Relaxed structures from a DFT study of interstitial H in amorphous Ga-Zn oxide (Ga:Zn = 1:5)

They can include metastable forms and reference structures, such as a clean host or a free molecule. Learned potentials proposed many of the starting structures, and made any amorphous part.

A periodic cell (Ga12HO78Zn60, charge -1), relaxed in HSE06:
151
Lattice="12.4633 0 0 0 12.4633 0 0 0 12.4633" pbc="T T T"
O 7.273 3.271 0.135
O 2.18 4.378 0.15
O 7.293 7.06 0.521
O 6.393 0.02 0.621
O 2.93 11.804 0.774
O 0.238 9.209 0.894
O 5.156 9.582 0.889
Zn 0.465 4.954 0.969
O 3.27 6.917 1.002
Zn 11.966 7.383 1.016
O 4.624 2.571 1.142
Zn 7.245 9.055 1.111
Zn 10.755 9.888 1.112
Zn 2.731 2.777 1.169
O 11.88 3.384 1.153
O 10.078 7.941 1.201
Zn 7.421 1.571 1.287
Zn 9.964 3.767 1.442
Zn 4.829 11.566 1.396
Zn 10.304 0.422 1.534
Ga 4.264 8.262 1.802
Zn 1.697 0.199 2.007
O 12.211 0.598 1.971
Zn 6.654 6.103 2.035
O 9.256 1.981 2.065
Zn 1.482 9.55 2.23
O 0.437 6.36 2.432
O 10.429 11.102 2.588
Zn 0.019 2.409 2.731
Zn 2.365 6.383 2.714
O 1.964 2.013 2.772
O 10.037 5.122 2.838
Zn 5.392 3.046 2.882
Zn 9.628 7.012 2.946
O 5.574 7.606 2.884
O 7.878 9.382 2.908
O 2.866 8.512 2.989
O 6.883 1.705 3.164
O 6.1 4.778 3.208
O 1.328 11.114 3.28
O 4.701 11.448 3.355
Zn 12.016 11.89 3.55
Zn 9.545 9.828 3.787
Zn 5.562 0.611 3.979
Zn 8.655 2.002 3.975
O 2.991 5.074 3.952
O 7.954 6.694 3.959
Ga 6.947 8.209 3.959
O 11.33 2.786 4.172
O 10.716 8.128 4.195
Zn 12.273 6.909 4.287
Zn 2.946 11.235 4.308
O 4.609 2.284 4.543
Ga 10.51 4.394 4.451
Zn 2.7 2.114 4.571
Zn 4.751 5.387 4.619
Zn 7.455 4.959 4.73
Zn 3.195 8.06 4.945
O 8.882 3.723 5.128
Zn 5.437 10.53 5.108
O 1.51 7.1 5.217
O 11.931 0.194 5.358
O 2.606 0.294 5.491
Zn 1.749 5.039 5.47
O 11.567 5.454 5.521
O 3.636 9.86 5.522
O 6.723 9.096 5.583
O 8.916 0.945 5.689
O 4.715 7.071 5.652
O 9.649 10.26 5.706
Zn 12.117 2.264 5.838
O 1.481 3.084 5.785
Zn 10.202 12.049 5.824
O 5.831 12.316 5.766
O 5.966 4.435 5.936
Zn 10.517 8.37 6.132
Zn 5.547 2.609 6.304
Zn 0.987 12.296 6.472
Zn 4.125 0.236 6.724
Zn 7.411 0.261 6.812
Zn 9.094 2.652 6.839
Ga 5.903 7.861 6.781
Zn 8.33 9.723 7.093
Zn 1.26 7.349 7.157
O 11.008 3.072 7.304
O 12 8.185 7.321
Zn 3.064 9.865 7.409
O 4.124 2.026 7.526
O 7.239 2.13 7.511
Zn 2.191 2.52 7.509
Zn 11.793 4.967 7.464
O 1.425 5.35 7.509
O 7.061 6.625 7.472
Zn 5.836 5.19 7.651
O 9.298 8.196 7.727
O 1.358 10.855 7.69
O 7.343 11.113 7.91
O 0.895 1.162 8.017
O 4.168 11.337 8.052
O 2.588 8.215 8.2
O 5.483 8.825 8.288
Zn 0.012 9.718 8.421
O 4.361 5.69 8.617
Ga 5.729 10.641 8.656
H 11.116 10.616 8.838
Zn 11.815 2.102 8.867
Ga 2.678 5.124 8.854
Zn 8.17 6.955 8.985
Zn 10.812 7.688 8.996
Zn 1.885 12.134 9.04
O 11.472 5.815 9.195
Zn 4.086 7.586 9.179
O 10.604 0.669 9.324
O 2.52 3.359 9.346
Zn 7.074 2.008 9.438
Zn 4.036 1.991 9.498
O 8.817 2.884 10.051
O 12.441 8.554 10.053
O 3.163 0.455 10.202
O 7.457 5.502 10.246
Zn 11.4 11.657 10.217
O 2.324 6.061 10.434
Zn 0.552 6.784 10.386
O 7.822 0.397 10.465
O 5.547 2.558 10.453
O 9.3 7.681 10.464
O 5.657 10.869 10.491
Ga 9.452 1.233 10.613
O 12.114 3.113 10.563
O 0.896 11.516 10.842
Zn 11.163 4.8 10.864
Zn 1.551 3.301 11.008
O 4.721 7.598 11.001
Zn 9.301 9.446 11.095
Ga 8.201 4.136 11.226
Zn 6.188 6.397 11.375
Zn 5.19 9.326 11.432
Zn 0.244 9.762 11.498
Ga 6.965 11.686 11.548
Ga 2.25 0.072 11.703
O 10.771 10.46 11.692
O 4.955 5.017 12.018
Ga 3.312 5.814 12.008
O 12.194 6.119 12.028
O 7.789 10.088 12.038
O 10.415 0.93 12.121
Ga 5.476 3.261 12.14
O 9.629 4.857 12.165
O 1.559 1.701 12.271
Zn 12.033 1.953 12.271
Zn 9.173 6.81 12.264

A periodic cell (Ga12HO78Zn60, charge -1), relaxed in r2SCAN:
151
Lattice="12.4633 0 0 0 12.4633 0 0 0 12.4633" pbc="T T T"
O 7.258 3.218 0.035
O 2.169 4.299 0.076
O 7.221 6.918 0.483
O 6.446 12.401 0.58
O 5.154 9.561 0.808
O 2.951 11.822 0.816
Zn 0.5 4.894 0.943
O 3.314 6.83 0.944
Zn 7.237 8.956 0.994
O 0.139 9.113 0.981
O 4.631 2.569 1.127
Zn 2.731 2.698 1.128
Zn 11.916 7.268 1.083
Zn 7.38 1.543 1.217
O 11.85 3.376 1.174
Zn 10.602 9.749 1.161
O 10.037 7.835 1.273
Zn 9.925 3.789 1.408
Zn 4.846 11.527 1.355
Zn 10.271 0.415 1.578
Ga 4.25 8.245 1.707
O 9.228 1.989 1.94
Zn 1.662 0.126 2.044
O 12.19 0.569 1.958
Zn 6.619 6.042 2.059
Zn 1.376 9.446 2.328
O 0.538 6.247 2.398
O 10.324 11.117 2.519
Zn 0.032 2.376 2.739
Zn 2.471 6.293 2.692
O 1.965 1.983 2.751
O 10.051 5.154 2.797
O 5.549 7.576 2.802
O 7.819 9.373 2.78
Zn 5.378 3.098 2.872
O 2.861 8.448 2.928
O 6.864 1.738 3.084
Zn 9.642 7.065 3.077
O 6.106 4.786 3.325
O 1.226 11.06 3.305
O 4.647 11.512 3.303
Zn 11.894 11.854 3.58
Zn 9.245 10.105 3.801
Zn 5.539 0.674 3.93
Zn 8.668 1.992 3.885
Ga 6.888 8.217 3.895
O 3.075 5.03 3.991
O 7.955 6.734 4
O 11.26 2.733 4.106
O 10.951 8.136 4.077
Zn 12.344 6.815 4.214
Zn 2.889 11.279 4.256
Ga 10.524 4.385 4.398
Zn 2.726 2.153 4.541
O 4.641 2.376 4.591
Zn 7.471 5.018 4.824
Zn 4.783 5.375 4.823
Zn 3.245 8.049 4.871
Zn 5.405 10.557 4.982
O 8.898 3.758 5.104
O 1.559 7.078 5.183
O 11.883 0.193 5.352
O 2.561 0.327 5.448
Zn 1.727 4.992 5.418
O 6.657 9.174 5.436
O 3.584 9.882 5.429
O 8.927 0.948 5.519
O 11.682 5.351 5.473
O 4.769 7.14 5.636
O 9.733 10.273 5.616
O 1.435 3.06 5.732
O 5.794 12.328 5.683
Zn 12.079 2.207 5.764
Zn 10.922 8.801 5.88
O 6.092 4.601 6.195
Zn 10.241 12.13 6.279
Zn 5.596 2.756 6.357
Zn 0.942 12.283 6.447
Zn 7.437 0.25 6.627
Zn 4.135 0.332 6.606
Zn 9.101 2.604 6.737
Ga 5.954 8.012 6.74
Zn 1.196 7.243 7.066
O 11.021 3.006 7.297
O 11.92 8.18 7.335
Zn 3.149 9.862 7.305
O 7.259 2.115 7.441
Zn 2.192 2.547 7.447
Zn 11.806 4.91 7.433
O 4.125 2.085 7.488
O 1.442 5.309 7.488
O 7.166 6.947 7.62
Zn 9.006 10.548 7.685
O 1.333 10.859 7.684
O 7.219 11.281 7.92
O 0.957 1.15 8.016
Zn 6.187 5.294 8.049
O 4.019 11.497 8.027
O 5.158 9.008 8.089
O 2.383 8.296 8.208
O 4.383 5.795 8.447
Zn 0.622 9.362 8.533
Ga 5.62 10.772 8.598
H 10.421 12.44 8.642
Zn 11.913 2.101 8.821
Ga 2.759 5.121 8.8
O 9.319 9.035 8.77
Zn 2.1 12.123 8.914
Zn 10.81 7.718 9.029
O 11.488 5.812 9.149
Zn 4.004 7.629 9.104
Zn 8.16 7.24 9.157
Zn 7.074 1.868 9.327
O 2.549 3.365 9.319
O 10.761 0.478 9.446
Zn 4.039 1.966 9.442
O 8.861 2.808 9.957
O 7.259 5.296 9.98
O 12.429 8.491 10.087
O 3.122 0.491 10.241
O 7.886 0.313 10.433
O 5.585 2.395 10.41
O 2.358 6.094 10.371
Zn 0.534 6.67 10.379
O 5.545 10.952 10.441
O 12.069 3.06 10.538
Ga 9.435 1.221 10.632
O 9.326 7.364 10.641
Zn 9.241 9.363 10.745
Zn 11.103 4.789 10.815
O 4.839 7.607 10.845
Zn 1.547 3.211 10.939
O 0.893 11.38 11.009
Zn 11.489 11.865 11.015
Ga 8.14 4.079 11.087
Zn 6.184 6.312 11.29
Zn 5.372 9.296 11.334
Ga 6.952 11.609 11.479
Zn 0.184 9.609 11.599
Ga 2.246 0.011 11.732
O 10.658 10.273 11.721
O 4.916 4.921 11.835
O 7.651 9.883 11.797
Ga 3.287 5.725 11.955
O 12.163 6.053 12.023
O 10.514 0.814 12.062
Ga 5.457 3.18 12.066
O 9.565 4.744 12.088
O 1.532 1.665 12.249
Zn 12.054 1.996 12.325
Zn 9.155 6.689 12.419

A periodic cell (Ga12HO78Zn60, charge -1), relaxed in HSE06:
151
Lattice="12.4633 0 0 0 12.4633 0 0 0 12.4633" pbc="T T T"
O 7.252 3.225 0.031
O 2.165 4.293 0.076
O 7.22 6.919 0.486
O 6.438 12.394 0.576
O 5.131 9.553 0.809
O 2.944 11.832 0.808
Zn 0.492 4.888 0.929
O 3.32 6.819 0.941
Zn 7.219 8.955 0.991
O 0.158 9.102 0.974
O 4.635 2.588 1.121
Zn 2.735 2.69 1.12
Zn 11.926 7.264 1.086
Zn 7.365 1.544 1.215
O 11.843 3.373 1.169
Zn 10.622 9.738 1.161
O 10.047 7.828 1.273
Zn 9.92 3.784 1.413
Zn 4.837 11.525 1.356
Zn 10.281 0.42 1.571
Ga 4.247 8.229 1.708
O 9.219 1.977 1.94
Zn 1.656 0.13 2.04
O 12.19 0.568 1.971
Zn 6.636 6.054 2.079
Zn 1.383 9.446 2.331
O 0.54 6.226 2.393
O 10.33 11.119 2.504
O 1.969 1.984 2.747
Zn 0.033 2.376 2.728
Zn 2.468 6.286 2.693
O 10.039 5.145 2.806
O 5.559 7.587 2.796
O 7.809 9.385 2.775
Zn 5.379 3.1 2.879
O 2.86 8.429 2.923
O 6.851 1.731 3.078
Zn 9.657 7.063 3.084
O 6.118 4.783 3.33
O 1.235 11.06 3.298
O 4.642 11.515 3.303
Zn 11.9 11.85 3.583
Zn 9.213 10.161 3.784
Zn 5.533 0.673 3.943
Zn 8.646 1.986 3.883
Ga 6.895 8.225 3.889
O 3.09 5.035 3.995
O 7.952 6.74 3.987
O 11.282 2.749 4.107
O 10.982 8.107 4.074
Zn 12.354 6.78 4.221
Zn 2.889 11.276 4.264
Ga 10.517 4.378 4.4
Zn 2.725 2.141 4.54
O 4.64 2.372 4.593
Zn 7.476 5.02 4.828
Zn 4.8 5.381 4.819
Zn 3.249 8.042 4.873
Zn 5.396 10.558 4.983
O 8.894 3.751 5.098
O 1.568 7.059 5.184
O 11.895 0.199 5.352
Zn 1.763 4.987 5.434
O 6.652 9.175 5.423
O 3.579 9.876 5.43
O 2.565 0.322 5.455
O 8.92 0.939 5.509
O 11.652 5.349 5.482
O 4.784 7.145 5.63
O 9.741 10.283 5.58
O 1.449 3.059 5.739
O 5.794 12.322 5.688
Zn 12.085 2.215 5.763
Zn 10.907 8.806 5.858
O 6.097 4.598 6.201
Zn 10.25 12.123 6.279
Zn 5.596 2.756 6.365
Zn 0.943 12.287 6.456
Zn 7.439 0.24 6.634
Zn 4.138 0.326 6.615
Zn 9.096 2.586 6.723
Ga 5.962 8.02 6.73
Zn 1.185 7.237 7.059
O 11.019 3.002 7.297
O 11.914 8.188 7.321
Zn 3.146 9.87 7.306
O 7.26 2.104 7.447
Zn 11.791 4.909 7.431
O 4.128 2.077 7.493
Zn 2.198 2.539 7.452
O 1.441 5.307 7.494
O 7.165 6.955 7.614
O 1.337 10.863 7.69
Zn 9.04 10.595 7.755
O 7.216 11.279 7.936
O 0.959 1.153 8.024
Zn 6.181 5.312 8.047
O 4.024 11.491 8.035
O 5.162 9.01 8.076
O 2.38 8.293 8.193
O 4.369 5.794 8.437
Zn 0.621 9.353 8.51
Ga 5.622 10.766 8.599
H 10.41 12.439 8.657
Zn 11.9 2.091 8.816
Ga 2.753 5.124 8.805
O 9.309 9.028 8.782
Zn 2.097 12.128 8.919
Zn 10.822 7.733 9.029
O 11.483 5.818 9.146
Zn 8.166 7.258 9.147
Zn 4.009 7.63 9.084
Zn 7.083 1.867 9.338
O 2.555 3.371 9.318
Zn 4.04 1.967 9.447
O 10.752 0.482 9.454
O 8.858 2.807 9.977
O 7.256 5.303 9.993
O 12.442 8.497 10.082
O 3.124 0.491 10.246
O 5.586 2.405 10.409
O 2.349 6.083 10.377
Zn 0.528 6.674 10.378
O 5.552 10.946 10.44
O 7.89 0.316 10.456
O 12.071 3.068 10.529
Ga 9.435 1.223 10.64
O 9.327 7.36 10.641
Zn 11.096 4.797 10.81
O 4.839 7.617 10.828
Zn 9.244 9.351 10.764
Zn 1.546 3.214 10.932
O 0.89 11.389 11.012
Zn 11.481 11.861 11.009
Ga 8.135 4.086 11.089
Zn 6.17 6.316 11.3
Zn 5.331 9.308 11.341
Ga 6.951 11.602 11.481
Zn 0.193 9.616 11.595
Ga 2.242 0.016 11.727
O 10.672 10.268 11.722
O 4.903 4.921 11.824
O 7.659 9.893 11.809
Ga 3.277 5.716 11.956
O 12.161 6.052 12.019
O 10.522 0.818 12.058
Ga 5.457 3.19 12.061
O 9.559 4.742 12.088
O 1.529 1.665 12.242
Zn 12.053 2.013 12.308
Zn 9.152 6.69 12.418

A periodic cell (Ga12HO78Zn60, charge -1), relaxed in r2SCAN:
151
Lattice="12.4633 0 0 0 12.4633 0 0 0 12.4633" pbc="T T T"
O 2.253 4.354 0.12
O 7.297 3.215 0.166
O 7.241 7.009 0.384
O 6.444 12.414 0.621
O 2.986 11.832 0.816
Zn 0.536 4.939 0.914
Zn 7.257 8.965 0.927
O 0.202 9.146 0.894
O 5.145 9.55 0.866
O 3.215 6.971 0.973
Zn 11.937 7.321 1.066
Zn 10.626 9.775 1.071
O 4.649 2.519 1.163
Zn 2.753 2.742 1.18
O 11.905 3.406 1.188
O 10.043 7.849 1.19
Zn 7.425 1.508 1.304
Zn 4.866 11.543 1.4
Zn 9.972 3.774 1.465
Zn 10.289 0.416 1.582
Zn 6.313 5.922 1.658
Ga 4.23 8.283 1.828
O 12.222 0.577 1.946
O 9.261 1.981 2.042
Zn 1.703 0.132 2.055
Zn 1.391 9.424 2.298
O 0.492 6.273 2.401
O 10.351 11.103 2.483
Zn 0.054 2.379 2.749
Zn 2.405 6.371 2.705
O 7.767 9.306 2.733
O 1.985 1.978 2.782
O 5.506 7.415 2.825
Zn 5.428 3 2.91
O 10.025 5.113 2.856
Zn 9.632 7.027 2.991
O 6.159 4.748 3.098
O 2.857 8.475 3.063
O 6.909 1.633 3.19
O 1.261 11.045 3.281
O 4.632 11.439 3.346
Zn 11.939 11.837 3.538
Zn 9.201 10.075 3.675
Ga 6.907 8.101 3.833
Zn 5.523 0.589 3.984
Zn 8.709 1.925 3.987
O 3.034 5.128 3.994
O 10.958 8.093 3.98
O 11.309 2.72 4.146
O 8.071 6.752 4.146
Zn 12.338 6.784 4.25
Zn 2.872 11.178 4.322
Ga 10.529 4.35 4.446
Zn 4.841 5.448 4.52
Zn 2.712 2.091 4.588
O 4.623 2.288 4.565
Zn 7.542 4.952 4.587
Zn 5.376 10.514 5.032
O 8.899 3.671 5.112
Zn 3.219 7.974 5.068
O 11.944 0.173 5.318
O 1.484 7.105 5.311
O 6.627 9.114 5.35
O 2.594 0.269 5.493
Zn 1.765 5.034 5.5
O 11.644 5.348 5.519
O 3.576 9.825 5.546
O 9.618 10.2 5.487
O 8.985 0.87 5.686
Zn 12.114 2.19 5.808
O 1.477 3.07 5.78
O 6.053 4.459 5.832
O 4.797 7.012 5.799
Zn 10.702 8.67 5.77
O 5.789 12.279 5.761
Zn 10.273 11.921 6.04
Zn 5.596 2.656 6.322
Zn 0.966 12.271 6.472
Zn 4.119 0.237 6.723
Zn 7.428 0.214 6.705
Ga 6.06 8.044 6.735
Zn 9.103 2.598 6.813
Zn 1.051 7.359 7.208
O 11.024 2.981 7.323
O 11.649 8.161 7.327
Zn 5.741 5.445 7.377
Zn 2.992 9.839 7.422
O 4.154 2.035 7.52
O 7.252 2.103 7.482
Zn 2.209 2.507 7.494
Zn 11.818 4.871 7.459
O 1.417 5.354 7.52
O 7.192 6.789 7.515
O 1.264 10.827 7.729
O 10.696 11.128 7.85
O 7.303 11.203 7.947
O 0.935 1.136 8.031
O 4.062 11.352 8.085
O 2.485 8.166 8.17
O 5.393 8.888 8.227
Zn 12.223 9.816 8.304
Zn 8.901 10.222 8.349
H 10.731 11.91 8.5
O 4.42 5.687 8.638
Ga 5.68 10.691 8.648
Ga 2.71 5.134 8.828
Zn 11.877 2.063 8.889
Zn 1.925 12.091 9.046
Zn 4.059 7.602 9.079
Zn 10.791 7.613 9.099
O 11.528 5.779 9.175
Zn 8.037 6.799 9.165
O 2.543 3.363 9.323
Zn 7.051 2.021 9.399
O 10.775 0.55 9.511
Zn 4.055 1.995 9.489
O 12.409 8.606 9.914
O 8.854 2.844 10.029
O 3.157 0.477 10.213
O 7.358 5.315 10.244
O 2.346 6.052 10.425
Zn 0.6 6.834 10.35
O 9.308 7.482 10.417
O 7.812 0.391 10.461
O 5.549 2.593 10.47
O 5.609 10.857 10.503
Ga 9.44 1.201 10.602
O 12.131 3.09 10.583
Zn 9.242 9.511 10.633
Zn 11.202 4.802 10.866
O 4.669 7.554 10.938
Zn 1.593 3.28 10.986
O 0.932 11.474 10.965
Zn 11.499 11.97 11.017
Zn 6.143 6.372 11.247
Ga 8.229 4.057 11.256
Zn 5.13 9.289 11.402
Zn 0.219 9.655 11.486
Ga 6.992 11.613 11.528
Ga 2.304 0.073 11.746
O 10.742 10.305 11.66
O 7.863 10.023 11.924
Ga 3.342 5.844 12.004
O 12.239 6.14 11.988
O 10.472 0.875 12.124
Ga 5.494 3.249 12.177
O 9.66 4.809 12.161
O 1.578 1.71 12.276
Zn 12.07 2.006 12.333
O 5.035 5.072 12.276
Zn 9.167 6.77 12.273

A periodic cell (Ga12HO78Zn60, charge -1), relaxed in HSE06:
151
Lattice="12.4633 0 0 0 12.4633 0 0 0 12.4633" pbc="T T T"
O 2.18 4.333 0.126
O 7.266 3.206 0.151
O 7.277 7 0.469
O 6.448 12.399 0.622
O 2.982 11.826 0.799
Zn 0.485 4.939 0.921
Zn 7.247 8.995 0.949
O 0.226 9.153 0.878
O 5.138 9.535 0.857
O 3.242 6.908 0.961
O 4.638 2.521 1.146
Zn 11.964 7.338 1.053
Zn 10.651 9.776 1.069
Zn 2.746 2.736 1.163
O 11.884 3.393 1.196
O 10.066 7.855 1.189
Zn 7.407 1.511 1.299
Zn 4.864 11.522 1.399
Zn 9.959 3.761 1.468
Zn 10.304 0.424 1.579
Ga 4.239 8.237 1.787
Zn 1.71 0.144 2.041
O 12.229 0.577 1.951
O 9.251 1.966 2.043
Zn 6.653 6.056 1.984
Zn 1.426 9.448 2.271
O 0.49 6.278 2.399
O 10.374 11.106 2.479
Zn 0.054 2.375 2.748
Zn 2.407 6.357 2.698
O 1.986 1.983 2.776
O 7.759 9.371 2.755
Zn 5.417 3.006 2.882
O 10.024 5.103 2.86
O 5.507 7.487 2.863
Zn 9.66 7.02 2.974
O 2.862 8.452 3.016
O 6.9 1.644 3.181
O 6.141 4.733 3.171
O 1.285 11.052 3.268
O 4.649 11.445 3.347
Zn 11.966 11.838 3.533
Zn 9.214 10.125 3.676
O 7.96 6.707 3.916
Ga 6.896 8.187 3.858
Zn 5.521 0.602 3.986
Zn 8.693 1.923 3.985
O 3.026 5.134 4.014
O 10.934 8.071 4.008
O 11.319 2.724 4.152
Zn 12.344 6.791 4.253
Zn 2.893 11.185 4.314
Ga 10.537 4.345 4.442
Zn 2.715 2.097 4.583
O 4.624 2.301 4.557
Zn 7.523 4.934 4.647
Zn 4.823 5.425 4.579
Zn 3.231 7.98 5.032
O 8.907 3.682 5.117
Zn 5.378 10.528 5.06
O 11.954 0.172 5.312
O 1.49 7.12 5.304
O 6.65 9.13 5.399
O 2.602 0.27 5.485
Zn 1.755 5.04 5.51
O 11.64 5.35 5.512
O 3.582 9.824 5.536
O 9.623 10.215 5.492
O 8.989 0.87 5.678
Zn 12.119 2.198 5.813
O 1.481 3.07 5.782
O 4.81 7.034 5.779
Zn 10.7 8.686 5.782
O 5.798 12.296 5.756
O 6.049 4.459 5.896
Zn 10.288 11.934 6.045
Zn 5.588 2.645 6.324
Zn 0.979 12.273 6.461
Zn 4.121 0.233 6.723
Zn 7.435 0.21 6.707
Zn 9.101 2.594 6.805
Ga 6.05 8.033 6.752
Zn 1.081 7.373 7.201
O 11.019 2.992 7.321
O 11.665 8.167 7.317
Zn 3.006 9.848 7.424
O 4.143 2.029 7.511
O 7.261 2.093 7.481
Zn 2.206 2.504 7.494
Zn 11.805 4.887 7.457
O 1.402 5.361 7.525
Zn 5.788 5.436 7.453
O 7.214 6.793 7.515
O 1.269 10.831 7.717
O 10.709 11.138 7.849
O 7.322 11.2 7.943
O 0.916 1.145 8.016
O 4.1 11.34 8.063
O 2.495 8.183 8.182
O 5.414 8.883 8.24
Zn 12.232 9.815 8.294
Zn 8.912 10.177 8.297
H 10.729 11.907 8.5
O 4.384 5.703 8.602
Ga 5.705 10.686 8.64
Ga 2.695 5.137 8.83
Zn 11.856 2.064 8.882
Zn 4.063 7.604 9.104
Zn 10.781 7.636 9.094
Zn 1.851 12.102 9.055
O 11.496 5.79 9.172
Zn 8.013 6.802 9.2
O 2.542 3.365 9.32
Zn 7.073 1.975 9.397
O 10.771 0.553 9.513
Zn 4.046 1.973 9.475
O 12.407 8.607 9.909
O 8.847 2.846 10.046
O 3.126 0.461 10.19
O 7.342 5.346 10.294
Zn 0.565 6.822 10.342
O 2.314 6.056 10.415
O 9.307 7.483 10.432
O 7.851 0.373 10.471
O 5.56 2.474 10.463
O 5.619 10.889 10.488
Ga 9.453 1.214 10.61
O 12.118 3.093 10.577
Zn 9.234 9.503 10.642
Zn 11.177 4.799 10.857
O 4.718 7.587 10.935
Zn 1.578 3.263 10.972
O 0.917 11.479 10.955
Zn 11.479 11.964 11.014
Ga 8.205 4.06 11.262
Zn 6.117 6.347 11.391
Zn 5.151 9.319 11.385
Zn 0.215 9.662 11.471
Ga 6.994 11.618 11.524
Ga 2.303 0.061 11.732
O 10.737 10.306 11.663
O 7.834 10.011 11.913
O 4.913 4.961 12.033
Ga 3.281 5.78 11.99
O 12.21 6.138 11.986
O 10.485 0.878 12.123
Ga 5.472 3.211 12.133
O 9.642 4.797 12.165
O 1.575 1.69 12.262
Zn 12.074 2.017 12.328
Zn 9.186 6.769 12.275

A periodic cell (Ga12O78Zn60), relaxed in r2SCAN:
150
Lattice="12.4633 0 0 0 12.4633 0 0 0 12.4633" pbc="T T T"
O 2.168 4.275 0.153
O 7.248 3.192 0.251
O 7.308 6.954 0.442
O 6.444 12.394 0.654
O 0.21 9.17 0.825
O 5.168 9.521 0.91
Zn 10.716 9.793 0.913
O 2.898 11.758 0.916
Zn 0.482 4.901 0.962
O 3.261 6.877 0.972
Zn 11.96 7.325 1.037
O 10.058 7.852 1.053
Zn 7.24 8.934 1.052
O 4.601 2.447 1.165
Zn 2.701 2.668 1.223
O 11.9 3.334 1.243
Zn 7.443 1.461 1.379
Zn 4.819 11.49 1.424
Zn 10.301 0.385 1.543
Zn 9.982 3.741 1.495
Ga 4.24 8.22 1.808
O 9.788 11.071 1.876
O 9.276 1.968 2.022
Zn 6.703 6.022 1.959
Zn 1.583 0.022 2.168
O 12.094 0.365 2.314
Zn 1.383 9.441 2.278
O 0.48 6.286 2.384
Zn 2.391 6.365 2.695
O 1.915 1.903 2.81
Zn 12.439 2.257 2.799
O 10.069 5.123 2.826
O 7.769 9.275 2.828
Zn 5.415 2.957 2.88
Zn 9.633 7.029 2.899
O 5.489 7.421 2.911
O 2.845 8.453 3.018
O 6.136 4.689 3.096
O 6.949 1.625 3.259
O 1.224 10.939 3.432
O 4.644 11.424 3.375
Zn 9.304 10.146 3.453
O 7.954 6.636 3.865
Ga 6.886 8.114 3.934
Zn 11.924 11.732 3.944
Zn 5.532 0.578 3.991
Zn 8.804 1.894 4.004
O 3.015 5.155 4.013
O 10.914 8.015 3.95
O 11.231 2.69 4.175
Zn 12.346 6.772 4.248
Ga 10.546 4.369 4.429
Zn 4.833 5.524 4.428
Zn 2.885 11.159 4.36
O 4.593 2.264 4.536
Zn 2.679 2.071 4.594
Zn 7.508 4.869 4.594
O 10.505 10.597 4.832
Zn 3.214 7.991 5.041
Zn 5.407 10.506 5.033
O 8.919 3.689 5.104
O 1.482 7.142 5.317
O 6.743 9.172 5.429
O 2.597 0.261 5.514
Zn 1.762 5.054 5.523
O 11.72 5.303 5.495
O 11.965 0.311 5.632
Zn 10.95 8.883 5.643
O 3.624 9.816 5.578
O 9.014 0.837 5.758
Zn 12.139 2.26 5.829
O 1.509 3.083 5.828
O 5.982 4.508 5.783
O 4.849 7.093 5.791
O 5.78 12.27 5.78
Zn 5.527 2.718 6.26
Zn 10.315 11.932 6.312
Zn 1.043 12.327 6.623
Zn 4.122 0.264 6.723
Zn 7.378 0.317 6.686
Zn 9.174 2.619 6.78
Ga 6.055 8.148 6.802
Zn 5.606 5.567 7.25
Zn 1.09 7.395 7.223
O 11.67 8.16 7.242
O 7.273 2.263 7.383
O 11.039 3.02 7.353
Zn 2.965 9.844 7.431
O 4.196 2.048 7.546
Zn 2.239 2.54 7.547
Zn 11.863 4.868 7.452
O 1.436 5.375 7.548
O 7.16 6.822 7.49
O 10.35 10.679 7.832
O 1.219 10.802 7.805
O 3.97 11.408 8.123
O 7.232 11.474 8.112
O 1.05 1.146 8.196
O 2.542 8.16 8.182
O 5.428 9.01 8.282
Zn 12.087 9.873 8.277
O 4.433 5.737 8.646
Ga 5.621 10.825 8.714
Zn 11.873 1.998 8.849
Ga 2.735 5.167 8.861
Zn 9.012 11.486 8.87
Zn 10.844 7.558 8.978
Zn 7.938 6.722 9.15
Zn 2.037 12.034 9.11
Zn 6.96 2.457 9.2
O 11.507 5.745 9.163
Zn 4.093 7.652 9.151
O 10.623 0.561 9.388
O 2.623 3.387 9.368
Zn 4.065 1.939 9.518
O 12.398 8.559 9.853
O 8.703 2.757 10.14
O 9.28 7.62 10.205
O 3.194 0.469 10.34
O 7.414 5.315 10.344
Zn 0.595 6.818 10.363
O 5.627 2.405 10.499
O 12.145 3.072 10.534
O 2.345 6.077 10.451
O 5.535 10.986 10.56
O 8.293 12.281 10.568
Ga 9.472 1.216 10.688
Zn 11.231 4.77 10.844
Zn 11.533 11.983 10.794
O 4.802 7.606 10.933
Zn 1.62 3.195 10.976
Zn 9.211 9.377 10.987
O 0.938 11.454 10.958
Ga 8.201 4.026 11.379
Zn 6.107 6.304 11.373
Zn 5.35 9.295 11.407
Zn 0.27 9.636 11.387
O 10.767 10.303 11.434
Ga 6.968 11.568 11.593
Ga 2.286 0.025 11.825
O 7.56 9.773 11.819
O 4.909 4.906 11.996
Ga 3.266 5.712 12.033
O 12.228 6.101 11.988
O 10.62 0.856 12.088
Ga 5.462 3.159 12.18
O 9.689 4.784 12.155
Zn 9.182 6.721 12.194
O 1.533 1.652 12.322
Zn 12.081 2.072 12.28
